Relaxed structures: amorphous Si63P21Zn9La7 oxide

A learned potential made each cell by melting and quenching, and DFT then relaxed it at 0 K.

A cell of the glass, with its volume free (La3O67P7Si21Zn3), relaxed in r2SCAN+rVV10:
101
Lattice="11.3377 0 0 0 11.3377 0 0 0 11.3377" pbc="T T T"
O 3.317 10.094 0.094
O 5.78 10.544 0.1
Si 0.532 6.234 0.343
Si 9.091 7.273 0.639
O 8.367 11.091 0.635
O 5.058 3.131 0.857
O 10.69 7.194 0.911
O 4.141 6.902 1.141
O 10.982 0.988 1.209
O 8.324 5.968 1.214
O 8.429 8.547 1.343
O 1.117 10.245 1.454
O 0.972 5.288 1.584
Si 2.697 10.212 1.619
Si 8.529 10.065 1.934
O 3.412 0.226 2.163
O 7.21 3.836 2.187
Si 11.323 11.167 2.237
Si 5.782 3.135 2.325
O 3.145 8.944 2.462
O 10.013 10.253 2.518
Si 8.071 5.138 2.589
Si 3.799 7.46 2.625
O 5.714 1.548 2.737
O 7.329 10.294 2.938
Si 1.568 5.343 3.069
O 9.534 4.76 3.212
Si 4.41 0.781 3.306
O 2.676 6.483 3.279
O 2.185 3.873 3.381
O 4.851 3.987 3.366
O 5.089 7.556 3.543
Zn 6.304 8.93 3.507
O 0.682 0.082 3.705
O 7.343 6.039 3.739
Si 3.544 3.449 4.134
O 3.591 1.849 4.21
O 0.455 5.541 4.242
O 4.775 10.819 4.226
Si 10.212 5.51 4.474
O 9.513 6.95 4.746
O 7.684 2.855 4.783
Si 7.9 6.835 5.062
Si 1.041 10.69 5.117
O 7.078 8.2 5.303
O 0.823 9.148 5.317
O 3.792 8.908 5.448
O 2.615 11.096 5.484
P 4.007 10.41 5.581
O 3.308 3.953 5.684
O 9.256 10.589 5.772
O 9.994 4.639 5.872
Zn 5.231 7.637 5.96
O 9.635 1.777 6.073
P 8.007 2.252 6.078
O 0.218 0.338 6.204
O 4.981 5.75 6.186
O 2.489 6.23 6.256
O 7.797 5.933 6.423
Zn 2.002 8.133 6.382
P 10.011 0.265 6.547
P 3.606 5.279 6.524
O 7.262 1.097 6.645
La 0.66 3.176 6.583
O 4.86 10.875 6.688
Si 8.787 4.823 7.026
O 8.103 3.362 7.216
La 7.257 10.118 7.316
O 2.298 1.952 7.71
O 5.458 8.384 7.778
O 0.658 4.956 7.897
O 9.842 0.19 8.029
O 3.543 4.701 7.963
O 2.71 8.659 8.043
O 8.853 8.52 8.129
O 9.455 5.155 8.447
Si 4.151 8.684 8.67
O 10.906 7.283 8.824
O 0.17 2.364 8.87
Si 10.963 5.627 8.899
P 1.648 1.945 9.087
P 9.733 8.233 9.293
O 4.478 10.263 9.292
Si 3.622 4.095 9.461
O 7.579 10.846 9.478
O 4.996 3.235 9.599
O 1.629 0.676 9.897
O 2.385 3.11 9.88
O 4.188 7.791 10.039
O 10.357 9.391 10.034
La 10.613 0.356 10.331
O 8.902 7.371 10.347
O 3.589 5.284 10.512
O 11.284 5.321 10.47
O 4.263 0.995 10.704
P 4.44 10.804 10.696
O 6.782 1.592 10.905
Si 5.328 2.283 10.854
Si 7.178 11.334 10.902
Si 3.427 6.8 11.033
O 1.827 7.097 11.21

A cell of the glass, with its volume free (La2O68P8Si21Zn3), relaxed in r2SCAN+rVV10:
102
Lattice="11.3237 0 0 0 11.3237 0 0 0 11.3237" pbc="T T T"
O 1.728 3.783 0.058
O 10.394 4.657 0.053
O 0.628 7.33 0.182
O 5.807 8.177 0.177
O 7.875 6.546 0.446
Si 5.435 9.675 0.504
O 6.306 4.243 0.567
Si 10.694 11.252 0.614
O 6.743 10.614 0.839
Si 1.217 8.735 0.888
O 0.062 9.809 0.91
Si 7.408 3.164 1.036
O 9.112 11.178 1.143
O 0.198 1.058 1.312
Zn 0.76 2.761 1.41
O 3.215 5.294 1.433
Si 9.967 4.708 1.666
O 8.641 3.783 1.815
O 4.45 9.677 1.771
P 7.949 10.476 1.841
O 6.555 2.152 1.951
Zn 8.191 7.13 2.217
O 8.12 9.053 2.164
O 2.031 8.632 2.295
O 9.798 6.122 2.379
O 11.197 4.037 2.474
Si 3.477 9.055 2.885
O 2.988 3.339 2.995
P 3.048 4.858 2.963
O 7.521 0.019 3.069
Si 6.652 1.388 3.344
O 6.516 6.747 3.27
O 4.515 5.232 3.47
O 4.17 7.697 3.53
O 2.005 5.635 3.648
O 10.045 10.289 3.679
O 5.137 0.93 3.77
P 5.2 6.614 3.896
O 3.373 10.181 4.018
O 7.283 2.348 4.437
O 9.939 7.821 4.46
Zn 3.464 2.472 4.632
La 10.833 5.625 4.56
P 9.594 9.285 4.643
O 8.866 4.535 4.828
Si 4.405 11.157 4.796
O 8.008 9.291 4.901
O 5.225 6.517 5.43
O 5.57 10.247 5.425
Si 7.872 3.488 5.459
O 3.527 0.865 5.683
O 6.492 4.22 6.03
Si 7.071 10.047 5.997
O 3.017 3.651 6.058
O 10.139 9.682 6.095
O 7.694 0.167 6.31
O 0.046 4.591 6.631
O 2.366 6.321 6.646
O 8.558 2.621 6.658
Si 5.841 5.543 6.652
O 2.673 8.848 6.748
O 0.376 7.684 6.811
Si 2.992 4.863 7.086
P 1.897 7.712 7.207
Si 8.441 1.168 7.332
Si 10.438 8.642 7.296
O 7 9.105 7.297
O 6.883 6.455 7.425
O 9.207 7.639 7.526
O 4.521 5.188 7.551
O 9.837 0.577 7.821
La 2.697 1.546 7.878
Si 7.644 7.774 7.951
Si 0.365 4.511 8.154
O 1.013 0.342 8.342
O 2.02 4.298 8.327
O 4.688 0.356 8.398
O 7.515 1.263 8.645
O 10.799 9.525 8.583
O 1.816 7.547 8.759
Si 10.897 11.164 8.792
O 10.806 3.472 9.148
O 11.121 5.739 9.187
O 6.187 3.479 9.331
O 8.664 4.908 9.512
O 7.51 7.959 9.529
Si 6.907 2.098 9.825
P 4.533 0.435 9.903
P 10.064 4.721 9.873
O 5.791 6.069 10.084
O 3.222 1.091 10.228
O 10.526 0.105 10.338
Si 5.67 4.531 10.445
Si 1.815 7.406 10.357
O 5.708 1.242 10.535
O 2.671 6.024 10.518
O 4.707 10.356 10.549
O 4.079 4.098 10.676
Si 6.844 7.147 10.764
O 7.944 2.387 11.03
O 2.392 8.798 11.012
P 2.853 4.731 11.322

A cell of the glass, with its volume free (La2O65P6Si22Zn3), relaxed in r2SCAN+rVV10:
98
Lattice="11.3253 0 0 0 11.3253 0 0 0 11.3253" pbc="T T T"
O 2.669 3.736 0.262
O 6.099 2.331 0.364
O 2.128 8.367 0.433
O 0.325 2.842 0.684
O 7.83 6.366 0.87
Si 3.312 9.388 0.873
Si 0.648 7.956 0.983
P 1.751 3.022 1.23
O 6.715 11.248 1.282
O 2.369 1.569 1.361
Si 10.851 10.794 1.41
O 11.235 9.256 1.587
Si 6.358 1.515 1.698
O 4.531 8.561 1.667
O 9.287 11.013 1.67
O 7.814 8.791 1.752
O 3.902 6.162 1.915
O 2.687 10.353 2.008
O 0.754 6.814 2.109
Si 7.879 10.364 2.081
Si 7.624 7.243 2.174
O 0.418 0.32 2.463
Si 2.04 0.415 2.467
O 7.637 2.112 2.469
O 1.742 3.651 2.61
P 4.59 7.297 2.581
O 5.073 1.467 2.687
O 6.117 7.075 2.802
Zn 3.079 4.867 3.188
O 8.691 6.734 3.282
O 8.794 4.234 3.384
O 7.585 10.539 3.636
Si 0.564 6.668 3.709
Si 8.1 2.826 3.848
O 2.783 0.817 3.866
O 4.014 7.697 3.946
O 4.731 4.486 3.982
O 10.75 5.529 3.973
Si 4.395 1.009 4.098
P 9.204 5.531 4.19
O 2.029 6.262 4.299
O 11.305 8.054 4.294
O 5.171 11.015 4.623
O 9.049 1.82 4.656
O 6.844 3.111 4.793
Si 6.688 10.515 4.973
Si 5.325 3.537 5.074
O 1.139 10.324 5.13
O 4.474 2.146 5.246
Si 3.12 7.3 5.376
Si 0.617 8.886 5.545
O 6.612 9.01 5.537
O 8.718 5.59 5.554
O 7.439 0.164 5.992
Si 8.832 1.026 6.072
O 3.633 5.887 6.117
O 1.813 7.949 6.078
O 11.09 2.798 6.301
O 4.144 8.345 6.267
La 0.96 0.783 6.441
O 10.129 0.207 6.459
O 6.029 6.605 6.514
O 5.342 4.207 6.601
Si 5.688 8.241 6.611
O 10.888 8.984 6.76
P 4.907 5.638 6.97
O 8.462 2.054 7.287
O 0.025 5.117 7.361
P 0.136 3.671 7.473
O 8.565 8.805 7.977
O 1.46 3.1 8.061
O 6.002 8.693 8.127
Si 10.152 8.674 8.117
O 4.581 5.766 8.418
O 10.566 7.24 8.671
Si 9.02 2.119 8.767
O 10.341 3.138 8.773
O 0.736 0.395 8.866
Si 7.353 8.59 9.032
O 10.58 9.749 9.318
O 9.61 0.718 9.436
O 5.077 3.069 9.441
La 3.085 4.206 9.406
P 10.906 11.212 9.649
O 7.491 7.096 9.671
O 7.831 2.504 9.758
O 0.73 5.299 10.027
Si 10.845 6.354 9.967
O 7.352 9.715 10.168
Si 6.411 3.141 10.292
O 9.471 5.451 10.342
Zn 11.025 3.743 10.522
O 6.868 4.681 10.564
Si 7.902 5.896 10.655
Zn 5.804 10.268 10.886
O 4.011 10.189 11.026
O 11.01 7.442 11.148
O 11.19 11.251 11.178

A cell of the glass, with its volume free (La3O67P7Si21Zn3), relaxed in r2SCAN+rVV10:
101
Lattice="11.266 0 0 0 11.266 0 0 0 11.266" pbc="T T T"
Si 5.169 7.115 0.066
Si 6.313 4.382 0.231
O 3.559 7.405 0.207
O 7.88 4.749 0.323
O 1.357 5.902 0.281
O 8.098 9.651 0.367
O 5.719 10.971 0.377
O 10.442 8.667 0.494
O 10.453 4.416 0.593
O 5.452 5.645 0.745
O 1.54 3.301 0.793
O 5.875 8.293 0.932
O 5.985 3.035 1.034
Si 6.578 9.702 0.987
Si 0.702 4.65 1.07
P 9.478 9.587 1.136
Si 2.334 2.01 1.317
O 9.896 10.962 1.536
Zn 2.176 10.284 1.612
O 1.483 0.93 2.142
O 3.67 2.423 2.087
Si 5.241 2.619 2.429
O 3.903 9.88 2.423
O 9.041 8.832 2.541
O 6.842 9.993 2.574
O 0.699 4.888 2.668
O 0.904 9.537 2.811
O 5.894 1.353 3.112
O 9.255 2.099 3.261
O 5.356 3.955 3.353
P 7.958 9.46 3.499
La 11.01 0.324 3.596
O 3.12 5.396 3.555
Si 1.532 5.577 3.854
O 1.147 7.126 3.9
P 3.968 9.926 3.938
Zn 7.473 1.206 4.004
O 5.442 6.508 4.049
Si 4.598 5.122 4.121
Si 1.305 8.685 4.103
O 3.473 0.082 4.349
O 7.5 8.278 4.332
O 8.487 10.64 4.259
O 2.885 8.928 4.526
O 9.646 4.258 4.595
O 5.242 9.595 4.642
P 9.466 2.672 4.69
O 7.731 5.729 4.862
Si 6.68 6.983 4.969
O 10.773 2.107 5.186
O 1.222 4.881 5.275
O 0.391 9.382 5.259
P 9.156 5.497 5.44
O 10.061 6.631 5.368
O 8.193 2.351 5.459
O 3.353 2.217 5.728
O 4.536 4.645 5.71
Si 3.22 0.598 5.907
O 1.645 0.214 6.085
O 6.267 7.255 6.472
Si 3.834 3.449 6.598
Si 0.711 10.265 6.623
Si 1.421 5.179 6.848
O 4.264 0.024 6.935
O 8.882 4.952 6.888
O 10.568 10.862 7.043
O 1.836 6.721 7.074
La 5.857 9.594 7.076
O 8.054 9.993 7.242
O 2.63 4.206 7.347
O 0.126 4.829 7.709
O 1.487 9.304 7.653
O 4.937 3.117 7.761
O 3.869 8.088 7.948
Si 9.906 4.366 8.041
Si 2.284 7.959 8.039
O 9.788 2.761 8.061
Si 9.383 10.307 8.073
La 5.013 5.989 8.174
O 7.288 2.155 8.539
O 1.781 0.585 8.949
O 10.032 9.124 8.92
Si 8.831 1.892 9.049
Si 5.858 2.657 9.012
O 9.151 0.347 9.082
O 6.194 10.477 9.28
O 9.433 4.946 9.471
O 3.261 5.597 9.6
O 1.683 7.684 9.597
O 5.182 1.466 9.927
O 5.956 4.02 9.907
O 5.811 7.126 9.873
O 3.819 10.665 10.014
Zn 0.17 9.024 10.103
P 2.362 0.122 10.197
P 5.275 11.205 10.159
O 8.976 2.587 10.528
Si 2.475 6.561 10.577
Si 9.21 4.163 10.889
O 1.593 10.3 10.988
O 2.792 1.225 11.203

A cell of the glass, with its volume free (La2O68P8Si21Zn3), relaxed in r2SCAN+rVV10:
102
Lattice="11.2967 0 0 0 11.2967 0 0 0 11.2967" pbc="T T T"
O 1.907 9.257 0.002
O 4.714 9.471 0.224
O 1.85 3.241 0.276
Si 2.49 1.724 0.351
Si 3.295 8.599 0.516
P 6.173 9.523 0.807
O 9.617 7.142 0.85
O 10.406 0.379 1.072
O 7.28 3.044 1.138
O 4.901 5.963 1.228
Si 10.566 5.904 1.257
O 6.329 10.957 1.458
O 2.865 1.397 1.835
O 0.721 6.3 1.91
O 3.251 8.21 2.034
O 6.303 8.555 1.988
O 9.744 4.998 2.319
Zn 8.244 7.807 2.273
P 4.522 5.265 2.438
Si 10.077 0.795 2.593
Si 6.726 3.164 2.573
O 3.005 4.889 2.606
O 8.465 0.7 2.727
O 5.19 3.895 2.711
Si 6.932 0.334 2.834
O 10.641 2.289 2.815
O 7.449 6.248 2.926
O 6.147 1.725 3.148
Si 1.564 5.605 3.084
Zn 4.759 8.118 3.114
O 9.188 9.067 3.223
Si 8.546 5.219 3.409
O 7.76 3.797 3.645
O 0.753 4.389 3.72
O 10.706 11.132 3.718
O 4.818 6.102 3.778
La 3.452 2.07 3.856
O 4.174 11.127 4.034
Si 0.164 2.905 4.085
O 1.987 6.731 4.136
Si 10.234 9.661 4.236
O 6.633 10.721 4.179
O 0.327 8.81 4.382
O 1.385 2.02 4.529
O 9.254 5.732 4.792
O 5.051 8.925 4.849
P 5.225 10.419 4.808
Si 1.147 7.684 5.143
O 10.354 3.089 5.249
Si 5.141 5.76 5.379
O 5.549 4.193 5.507
O 9.621 9.794 5.753
O 6.313 6.716 5.909
O 0.169 6.69 5.957
O 3.614 1.553 6.234
O 3.807 6.112 6.21
Si 9.946 6.215 6.16
O 2.26 8.276 6.165
O 5.298 10.972 6.319
O 8.025 3.338 6.37
Si 9.608 3.442 6.592
Si 6.483 3.546 6.705
O 7.221 9.075 6.702
O 6.006 1.991 6.847
O 9.158 7.399 6.917
Si 8.856 9.039 6.942
P 4.781 1.04 6.961
Si 3.349 7.475 7.006
Si 6.231 7.879 7.063
O 9.961 4.924 7.154
O 4.686 8.289 7.387
O 10.102 2.372 7.74
O 6.337 4.552 7.938
O 2.693 6.882 8.389
O 9.161 9.464 8.435
O 4.627 0.76 8.477
O 6.702 7.146 8.462
O 3.792 3.146 8.769
O 1.667 9.528 8.803
Si 6.258 5.692 9.088
P 10.245 2.613 9.26
O 0.327 3.344 9.418
O 4.626 5.707 9.439
P 4.574 2.128 9.485
P 3.237 6.278 9.682
O 6.013 2.371 9.823
O 9.112 3.376 9.816
O 10.364 1.208 9.864
O 0.227 7.747 10.008
La 9.039 7.857 9.973
P 0.95 9.084 10
O 2.196 5.247 10.081
O 7.24 5.468 10.294
O 11.048 10.054 10.465
Si 1.023 4.227 10.624
O 3.84 1.544 10.726
Zn 7.348 3.548 10.665
O 3.388 7.323 10.751
Si 11.154 0.287 10.969
O 1.372 0.771 10.979
O 7.226 9.247 11.081
O 11.076 5.005 11.274

A cell of the glass, with its volume free (La3O69P7Si22Zn3), relaxed in r2SCAN+rVV10:
104
Lattice="11.4408 0 0 0 11.4408 0 0 0 11.4408" pbc="T T T"
O 9.604 1.364 0.136
O 5.024 4.182 0.448
O 1.726 7.476 0.382
O 7.883 10.923 0.377
Si 6.668 3.94 0.493
O 1.7 10.054 0.463
O 10.768 4.013 0.591
Si 6.965 9.596 0.643
O 5.443 10.169 0.748
O 3.939 6.459 1.131
Si 2.652 7.217 1.729
O 5.629 1.146 2.005
La 8.287 1.484 2.027
O 1.295 3.355 2.037
P 11.251 3.574 2.004
Si 2.219 10.172 1.987
Si 5.009 11.125 2.023
O 3.375 11.288 2.047
La 3.513 2.54 2.059
O 7.179 3.895 2.07
O 7.312 8.98 2.11
O 10.021 10.652 2.19
O 2.853 8.723 2.359
O 10.407 2.466 2.539
O 10.949 4.846 2.937
O 2.091 6.355 2.992
O 1.001 10.68 2.967
O 4.767 4.022 3.207
P 10.957 10.301 3.265
Si 6.304 4.273 3.427
O 5.387 10.281 3.358
O 11.059 8.764 3.632
Si 6.754 9.46 3.566
O 6.737 5.786 3.801
O 7.824 10.534 4.179
O 3.366 1.524 4.255
O 4.351 6.671 4.259
Si 2.867 6.112 4.409
O 8.702 1.668 4.464
Si 10.514 4.969 4.496
O 6.878 3.302 4.623
O 6.485 8.257 4.572
O 10.488 10.965 4.617
O 9.179 4.142 4.816
O 2.603 4.504 4.792
O 10.326 6.53 4.834
Si 5.897 6.756 4.785
Si 10.617 8.088 5.092
P 8.272 2.894 5.208
Si 9.024 10.48 5.254
P 2.621 1.162 5.489
O 0.228 4.423 5.539
O 9.277 8.879 5.539
O 1.549 2.39 5.683
O 2.191 6.851 5.655
O 1.937 11.338 5.708
P 1.654 3.926 5.886
O 0.265 8.367 6.239
O 6.014 6.37 6.317
O 3.658 1.465 6.728
O 8.215 2.783 6.686
O 8.636 11.135 6.68
Si 1.597 7.697 6.896
O 2.095 4.239 7.257
O 2.691 8.767 7.406
Zn 5.986 7.675 7.554
O 1.173 6.759 8.13
Si 8.985 10.543 8.142
P 3.774 1.061 8.233
O 5.223 9.164 8.23
O 10.603 10.354 8.208
O 3.387 11.033 8.435
O 8.191 9.177 8.451
Si 3.691 9.403 8.509
O 5.09 1.442 8.758
O 6.308 4.411 8.796
O 2.547 1.838 8.898
La 7.471 2.517 8.932
Zn 1.907 5.07 9.006
O 7.271 6.877 8.977
O 8.574 0.177 9.323
Zn 11.09 6.817 9.309
Si 11.376 10.327 9.624
O 0.956 0.155 9.719
O 9.445 3.408 9.67
Si 6.497 5.642 9.749
Si 8.185 8.062 9.659
O 0.091 5.029 9.757
O 0.733 8.932 9.789
O 9.625 7.589 10.043
O 3.271 8.907 10.022
O 0.52 2.544 10.098
P 1.612 1.499 10.154
O 5.074 6.29 10.217
Si 10.799 3.744 10.386
O 2.843 4.877 10.609
O 10.272 10.348 10.784
Si 9.127 0.04 10.912
O 7.277 8.571 10.906
Si 1.922 8.799 10.894
O 7.278 5.24 11.144
O 7.098 2.535 11.35
Si 4.147 5.463 11.272
O 2.415 1.44 11.384
